Relaxed crystal structures

Mn16Rh15GaSi16 (Cm), relaxed in r2SCAN:
{"group": "Cm", "cell": {"a": 12.294, "b": 15.153, "c": 9.432, "beta": 130.38}, "sites": [["Mn", "2a", 0, 0, 0], ["Mn", "2a", 0.1613, 0, 0.8362], ["Mn", "2a", 0.4895, 0, 0.988], ["Mn", "2a", 0.6689, 0, 0.8465], ["Mn", "4b", 0.1392, 0.3767, 0.3419], ["Mn", "4b", 0.1436, 0.1258, 0.3499], ["Mn", "4b", 0.173, 0.2534, 0.8456], ["Mn", "4b", 0.4663, 0.1271, 0.4948], ["Mn", "4b", 0.4697, 0.3744, 0.4949], ["Mn", "4b", 0.4928, 0.2508, 0.9912], ["Rh", "2a", 0.3657, 0, 0.6068], ["Rh", "2a", 0.4274, 0, 0.2264], ["Rh", "2a", 0.9301, 0, 0.235], ["Rh", "4b", 0.206, 0.3733, 0.1024], ["Rh", "4b", 0.2094, 0.1248, 0.1114], ["Rh", "4b", 0.2704, 0.1267, 0.7328], ["Rh", "4b", 0.2773, 0.3805, 0.7315], ["Rh", "4b", 0.3649, 0.2516, 0.6032], ["Rh", "4b", 0.4306, 0.2499, 0.2321], ["Ga", "2a", 0.8585, 0, 0.6053], ["Si", "2a", 0.1428, 0, 0.5467], ["Si", "2a", 0.273, 0, 0.3], ["Si", "2a", 0.6228, 0, 0.5434], ["Si", "2a", 0.7571, 0, 0.2764], ["Si", "4b", 0.0044, 0.1291, 0.801], ["Si", "4b", 0.144, 0.2534, 0.546], ["Si", "4b", 0.269, 0.2506, 0.2946], ["Si", "4b", 0.3646, 0.1255, 0.0404], ["Si", "4b", 0.3704, 0.376, 0.044], ["Si", "4b", 0.4921, 0.126, 0.7925]]}

Mn16Rh15AgSi16 (Cm), relaxed in r2SCAN:
{"group": "Cm", "cell": {"a": 12.27, "b": 15.201, "c": 9.458, "beta": 130.4}, "sites": [["Mn", "2a", 0, 0, 0], ["Mn", "2a", 0.1734, 0, 0.8524], ["Mn", "2a", 0.4908, 0, 0.9904], ["Mn", "2a", 0.6747, 0, 0.8556], ["Mn", "4b", 0.1445, 0.376, 0.3511], ["Mn", "4b", 0.1489, 0.1255, 0.3577], ["Mn", "4b", 0.1759, 0.2515, 0.8528], ["Mn", "4b", 0.4697, 0.1258, 0.4999], ["Mn", "4b", 0.4722, 0.3732, 0.4989], ["Mn", "4b", 0.4963, 0.2497, 0.9972], ["Rh", "2a", 0.3698, 0, 0.6122], ["Rh", "2a", 0.4336, 0, 0.2365], ["Rh", "2a", 0.9347, 0, 0.2404], ["Rh", "4b", 0.2095, 0.3731, 0.1086], ["Rh", "4b", 0.2129, 0.1249, 0.1173], ["Rh", "4b", 0.274, 0.126, 0.7399], ["Rh", "4b", 0.2784, 0.3769, 0.7422], ["Rh", "4b", 0.3686, 0.2512, 0.6098], ["Rh", "4b", 0.4347, 0.2497, 0.2396], ["Ag", "2a", 0.8662, 0, 0.6049], ["Si", "2a", 0.1476, 0, 0.553], ["Si", "2a", 0.2744, 0, 0.3034], ["Si", "2a", 0.6343, 0, 0.5548], ["Si", "2a", 0.7605, 0, 0.2778], ["Si", "4b", 0.005, 0.1292, 0.8077], ["Si", "4b", 0.1476, 0.2523, 0.5525], ["Si", "4b", 0.2722, 0.2502, 0.3009], ["Si", "4b", 0.3703, 0.1253, 0.0493], ["Si", "4b", 0.3747, 0.3752, 0.0526], ["Si", "4b", 0.4959, 0.126, 0.7979]]}

MoMn16Rh15Si16 (Cm), relaxed in r2SCAN:
{"group": "Cm", "cell": {"a": 12.097, "b": 15.363, "c": 9.404, "beta": 129.99}, "sites": [["Mo", "2a", 0, 0, 0], ["Mn", "2a", 0.0535, 0, 0.7549], ["Mn", "2a", 0.2397, 0, 0.6235], ["Mn", "2a", 0.557, 0, 0.7577], ["Mn", "2a", 0.7425, 0, 0.6238], ["Mn", "4b", 0.0276, 0.3755, 0.255], ["Mn", "4b", 0.0298, 0.1232, 0.2564], ["Mn", "4b", 0.0569, 0.2508, 0.7558], ["Mn", "4b", 0.2115, 0.3751, 0.1207], ["Mn", "4b", 0.2127, 0.1255, 0.124], ["Mn", "4b", 0.2395, 0.2488, 0.6215], ["Rh", "2a", 0.4399, 0, 0.3806], ["Rh", "2a", 0.4949, 0, 0.003], ["Rh", "2a", 0.9331, 0, 0.3764], ["Rh", "4b", 0.2703, 0.1249, 0.8753], ["Rh", "4b", 0.2711, 0.3742, 0.8754], ["Rh", "4b", 0.3323, 0.3743, 0.498], ["Rh", "4b", 0.3384, 0.1256, 0.5068], ["Rh", "4b", 0.4353, 0.2503, 0.3765], ["Rh", "4b", 0.4978, 0.2492, 0.0045], ["Si", "2a", 0.2166, 0, 0.3236], ["Si", "2a", 0.3257, 0, 0.0602], ["Si", "2a", 0.7084, 0, 0.3152], ["Si", "2a", 0.8296, 0, 0.0604], ["Si", "4b", 0.0585, 0.1246, 0.5619], ["Si", "4b", 0.0612, 0.3744, 0.5623], ["Si", "4b", 0.2102, 0.2492, 0.3164], ["Si", "4b", 0.3315, 0.2499, 0.0619], ["Si", "4b", 0.4354, 0.3719, 0.8121], ["Si", "4b", 0.4367, 0.1249, 0.8187]]}

Mn16Rh15GaSi16 (Cm), relaxed in PBEsol:
{"group": "Cm", "cell": {"a": 11.665, "b": 15.038, "c": 9.26, "beta": 128.99}, "sites": [["Mn", "2a", 0, 0, 0], ["Mn", "2a", 0.1557, 0, 0.8432], ["Mn", "2a", 0.48, 0, 0.9773], ["Mn", "2a", 0.6696, 0, 0.8552], ["Mn", "4b", 0.0116, 0.1249, 0.4776], ["Mn", "4b", 0.0139, 0.3795, 0.4848], ["Mn", "4b", 0.1646, 0.2496, 0.8507], ["Mn", "4b", 0.1968, 0.3702, 0.346], ["Mn", "4b", 0.1979, 0.1194, 0.3441], ["Mn", "4b", 0.4775, 0.2451, 0.9845], ["Rh", "2a", 0.2241, 0, 0.5992], ["Rh", "2a", 0.7295, 0, 0.6106], ["Rh", "2a", 0.7885, 0, 0.2278], ["Rh", "4b", 0.2242, 0.2492, 0.6022], ["Rh", "4b", 0.2912, 0.2465, 0.2298], ["Rh", "4b", 0.3823, 0.1179, 0.1054], ["Rh", "4b", 0.3883, 0.3726, 0.1036], ["Rh", "4b", 0.4475, 0.3732, 0.7207], ["Rh", "4b", 0.4511, 0.1266, 0.7342], ["Ga", "2a", 0.2975, 0, 0.2296], ["Si", "2a", 0.0188, 0, 0.2826], ["Si", "2a", 0.4091, 0, 0.561], ["Si", "2a", 0.5466, 0, 0.2907], ["Si", "2a", 0.8933, 0, 0.5388], ["Si", "4b", 0.0212, 0.2532, 0.2872], ["Si", "4b", 0.1448, 0.1283, 0.0331], ["Si", "4b", 0.1585, 0.3734, 0.0468], ["Si", "4b", 0.2755, 0.1236, 0.7888], ["Si", "4b", 0.2831, 0.374, 0.7919], ["Si", "4b", 0.3959, 0.2473, 0.5407]]}

Mn16Rh15AgSi16 (Cm), relaxed in PBEsol:
{"group": "Cm", "cell": {"a": 11.709, "b": 15.077, "c": 9.274, "beta": 129.06}, "sites": [["Mn", "2a", 0, 0, 0], ["Mn", "2a", 0.1741, 0, 0.858], ["Mn", "2a", 0.4899, 0, 0.9899], ["Mn", "2a", 0.679, 0, 0.8669], ["Mn", "4b", 0.1425, 0.3765, 0.3573], ["Mn", "4b", 0.1471, 0.1249, 0.3656], ["Mn", "4b", 0.1804, 0.252, 0.8611], ["Mn", "4b", 0.4629, 0.1276, 0.4981], ["Mn", "4b", 0.4649, 0.3749, 0.4967], ["Mn", "4b", 0.4951, 0.2503, 0.9944], ["Rh", "2a", 0.3704, 0, 0.6166], ["Rh", "2a", 0.4325, 0, 0.2393], ["Rh", "2a", 0.9341, 0, 0.2445], ["Rh", "4b", 0.2079, 0.3729, 0.1115], ["Rh", "4b", 0.211, 0.1257, 0.122], ["Rh", "4b", 0.2723, 0.1264, 0.7418], ["Rh", "4b", 0.275, 0.3778, 0.7435], ["Rh", "4b", 0.3685, 0.2523, 0.6147], ["Rh", "4b", 0.4342, 0.2499, 0.2422], ["Ag", "2a", 0.8633, 0, 0.6074], ["Si", "2a", 0.1399, 0, 0.5606], ["Si", "2a", 0.265, 0, 0.305], ["Si", "2a", 0.6238, 0, 0.5592], ["Si", "2a", 0.749, 0, 0.2799], ["Si", "4b", 0.0013, 0.3738, 0.7987], ["Si", "4b", 0.0103, 0.1274, 0.8087], ["Si", "4b", 0.1391, 0.2522, 0.5574], ["Si", "4b", 0.2626, 0.251, 0.3029], ["Si", "4b", 0.3766, 0.1251, 0.0533], ["Si", "4b", 0.383, 0.3755, 0.0579]]}

LaMn16Rh15Si16 (Cm), relaxed in r2SCAN:
{"group": "Cm", "cell": {"a": 12.438, "b": 15.301, "c": 9.463, "beta": 129.9}, "sites": [["La", "2a", 0, 0, 0], ["Mn", "2a", 0.1413, 0, 0.4574], ["Mn", "2a", 0.3133, 0, 0.3161], ["Mn", "2a", 0.5923, 0, 0.4155], ["Mn", "2a", 0.8082, 0, 0.3029], ["Mn", "4b", 0.1097, 0.3728, 0.9573], ["Mn", "4b", 0.1295, 0.1422, 0.9573], ["Mn", "4b", 0.132, 0.2491, 0.4524], ["Mn", "4b", 0.263, 0.3721, 0.7816], ["Mn", "4b", 0.2843, 0.1251, 0.8116], ["Mn", "4b", 0.3128, 0.2541, 0.3009], ["Rh", "2a", 0.0682, 0, 0.6984], ["Rh", "2a", 0.5012, 0, 0.0634], ["Rh", "2a", 0.5677, 0, 0.6837], ["Rh", "4b", 0.0083, 0.2419, 0.0657], ["Rh", "4b", 0.0707, 0.25, 0.6921], ["Rh", "4b", 0.3411, 0.3643, 0.5488], ["Rh", "4b", 0.3554, 0.1258, 0.5817], ["Rh", "4b", 0.4119, 0.1291, 0.1896], ["Rh", "4b", 0.4181, 0.3816, 0.1966], ["Si", "2a", 0.2799, 0, 0.0118], ["Si", "2a", 0.4171, 0, 0.7621], ["Si", "2a", 0.7646, 0, 0.0029], ["Si", "2a", 0.8447, 0, 0.6268], ["Si", "4b", 0.0134, 0.1236, 0.5073], ["Si", "4b", 0.1275, 0.3721, 0.242], ["Si", "4b", 0.1502, 0.1295, 0.28], ["Si", "4b", 0.2903, 0.2587, 0.0058], ["Si", "4b", 0.4103, 0.2506, 0.759], ["Si", "4b", 0.4994, 0.1276, 0.4955]]}

Mn16Rh15HgSi16 (Cm), relaxed in r2SCAN:
{"group": "Cm", "cell": {"a": 12.345, "b": 15.194, "c": 9.481, "beta": 130.49}, "sites": [["Mn", "2a", 0, 0, 0], ["Mn", "2a", 0.1723, 0, 0.8482], ["Mn", "2a", 0.4864, 0, 0.9848], ["Mn", "2a", 0.6712, 0, 0.8504], ["Mn", "4b", 0.1383, 0.3756, 0.3412], ["Mn", "4b", 0.1454, 0.1256, 0.3516], ["Mn", "4b", 0.1731, 0.2523, 0.8455], ["Mn", "4b", 0.4672, 0.1268, 0.4962], ["Mn", "4b", 0.4718, 0.371, 0.4938], ["Mn", "4b", 0.4935, 0.2489, 0.9938], ["Rh", "2a", 0.3667, 0, 0.6072], ["Rh", "2a", 0.4302, 0, 0.2306], ["Rh", "2a", 0.932, 0, 0.2352], ["Rh", "4b", 0.2064, 0.3721, 0.1015], ["Rh", "4b", 0.2113, 0.1248, 0.1135], ["Rh", "4b", 0.2711, 0.126, 0.7341], ["Rh", "4b", 0.2768, 0.3779, 0.737], ["Rh", "4b", 0.3648, 0.2511, 0.6039], ["Rh", "4b", 0.4315, 0.2498, 0.2344], ["Hg", "2a", 0.864, 0, 0.5968], ["Si", "2a", 0.145, 0, 0.547], ["Si", "2a", 0.2738, 0, 0.3004], ["Si", "2a", 0.6259, 0, 0.5492], ["Si", "2a", 0.7534, 0, 0.2618], ["Si", "4b", 0.0049, 0.1325, 0.8075], ["Si", "4b", 0.1452, 0.2531, 0.5469], ["Si", "4b", 0.2696, 0.2502, 0.296], ["Si", "4b", 0.3663, 0.1256, 0.0429], ["Si", "4b", 0.3715, 0.3751, 0.0468], ["Si", "4b", 0.4924, 0.1261, 0.7923]]}

Mn16Rh15AuSi16 (Cm), relaxed in r2SCAN:
{"group": "Cm", "cell": {"a": 12.295, "b": 15.205, "c": 9.463, "beta": 130.51}, "sites": [["Mn", "2a", 0, 0, 0], ["Mn", "2a", 0.1756, 0, 0.8532], ["Mn", "2a", 0.4928, 0, 0.9922], ["Mn", "2a", 0.6753, 0, 0.8554], ["Mn", "4b", 0.1454, 0.3755, 0.3511], ["Mn", "4b", 0.1491, 0.1254, 0.3561], ["Mn", "4b", 0.1761, 0.251, 0.8521], ["Mn", "4b", 0.4699, 0.1257, 0.4989], ["Mn", "4b", 0.4726, 0.3729, 0.4978], ["Mn", "4b", 0.4968, 0.2494, 0.9973], ["Rh", "2a", 0.3707, 0, 0.6118], ["Rh", "2a", 0.4344, 0, 0.2372], ["Rh", "2a", 0.9352, 0, 0.2397], ["Rh", "4b", 0.2105, 0.3733, 0.109], ["Rh", "4b", 0.2128, 0.1247, 0.1151], ["Rh", "4b", 0.2746, 0.1255, 0.7394], ["Rh", "4b", 0.2781, 0.3764, 0.7416], ["Rh", "4b", 0.3692, 0.2505, 0.6097], ["Rh", "4b", 0.4349, 0.2497, 0.2392], ["Au", "2a", 0.868, 0, 0.6042], ["Si", "2a", 0.1487, 0, 0.5515], ["Si", "2a", 0.2744, 0, 0.3022], ["Si", "2a", 0.6365, 0, 0.5542], ["Si", "2a", 0.763, 0, 0.2799], ["Si", "4b", 0.0038, 0.1294, 0.8065], ["Si", "4b", 0.1481, 0.2517, 0.5519], ["Si", "4b", 0.2724, 0.2499, 0.3], ["Si", "4b", 0.3716, 0.1252, 0.0496], ["Si", "4b", 0.3747, 0.3749, 0.0521], ["Si", "4b", 0.4967, 0.1256, 0.7982]]}

WMn16Rh15Si16 (Cm), relaxed in r2SCAN:
{"group": "Cm", "cell": {"a": 12.098, "b": 15.363, "c": 9.404, "beta": 129.98}, "sites": [["W", "2a", 0, 0, 0], ["Mn", "2a", 0.0539, 0, 0.7564], ["Mn", "2a", 0.2397, 0, 0.6235], ["Mn", "2a", 0.5572, 0, 0.7581], ["Mn", "2a", 0.743, 0, 0.6238], ["Mn", "4b", 0.0278, 0.3754, 0.2551], ["Mn", "4b", 0.03, 0.1228, 0.2561], ["Mn", "4b", 0.0573, 0.2509, 0.7559], ["Mn", "4b", 0.2113, 0.375, 0.1204], ["Mn", "4b", 0.2117, 0.1248, 0.1234], ["Mn", "4b", 0.2392, 0.2488, 0.6212], ["Rh", "2a", 0.4407, 0, 0.3812], ["Rh", "2a", 0.4949, 0, 0.0029], ["Rh", "2a", 0.9335, 0, 0.3773], ["Rh", "4b", 0.2703, 0.1249, 0.8755], ["Rh", "4b", 0.2717, 0.3744, 0.8758], ["Rh", "4b", 0.3321, 0.3742, 0.4974], ["Rh", "4b", 0.3388, 0.1257, 0.507], ["Rh", "4b", 0.4354, 0.2503, 0.3765], ["Rh", "4b", 0.4978, 0.2491, 0.0044], ["Si", "2a", 0.2178, 0, 0.325], ["Si", "2a", 0.3265, 0, 0.0608], ["Si", "2a", 0.7083, 0, 0.315], ["Si", "2a", 0.829, 0, 0.0615], ["Si", "4b", 0.0586, 0.1246, 0.562], ["Si", "4b", 0.0617, 0.3744, 0.5626], ["Si", "4b", 0.2104, 0.2491, 0.3162], ["Si", "4b", 0.3316, 0.25, 0.0622], ["Si", "4b", 0.4352, 0.3714, 0.8108], ["Si", "4b", 0.4366, 0.1249, 0.8186]]}

Mn16NiRh15Si16 (Cm), relaxed in r2SCAN:
{"group": "Cm", "cell": {"a": 12.178, "b": 15.202, "c": 9.397, "beta": 130.36}, "sites": [["Mn", "2a", 0, 0, 0], ["Mn", "2a", 0.1793, 0, 0.8527], ["Mn", "2a", 0.4987, 0, 0.9928], ["Mn", "2a", 0.6805, 0, 0.8554], ["Mn", "4b", 0.1488, 0.1238, 0.3492], ["Mn", "4b", 0.1517, 0.375, 0.3524], ["Mn", "4b", 0.1802, 0.2513, 0.8545], ["Mn", "4b", 0.471, 0.1254, 0.4918], ["Mn", "4b", 0.4711, 0.3759, 0.49], ["Mn", "4b", 0.4985, 0.2503, 0.9929], ["Ni", "2a", 0.9344, 0, 0.2389], ["Rh", "2a", 0.3717, 0, 0.6075], ["Rh", "2a", 0.4378, 0, 0.2363], ["Rh", "2a", 0.8746, 0, 0.6088], ["Rh", "4b", 0.2132, 0.1254, 0.1086], ["Rh", "4b", 0.215, 0.3766, 0.1092], ["Rh", "4b", 0.2755, 0.1248, 0.7348], ["Rh", "4b", 0.2768, 0.3757, 0.7373], ["Rh", "4b", 0.3745, 0.2504, 0.6094], ["Rh", "4b", 0.4381, 0.2509, 0.237], ["Si", "2a", 0.1456, 0, 0.5442], ["Si", "2a", 0.2742, 0, 0.2961], ["Si", "2a", 0.6502, 0, 0.5488], ["Si", "2a", 0.7738, 0, 0.2961], ["Si", "4b", 0.0001, 0.1245, 0.7971], ["Si", "4b", 0.1507, 0.2503, 0.5498], ["Si", "4b", 0.2731, 0.2507, 0.2954], ["Si", "4b", 0.3768, 0.1254, 0.0488], ["Si", "4b", 0.3808, 0.3782, 0.0537], ["Si", "4b", 0.4998, 0.1247, 0.7959]]}
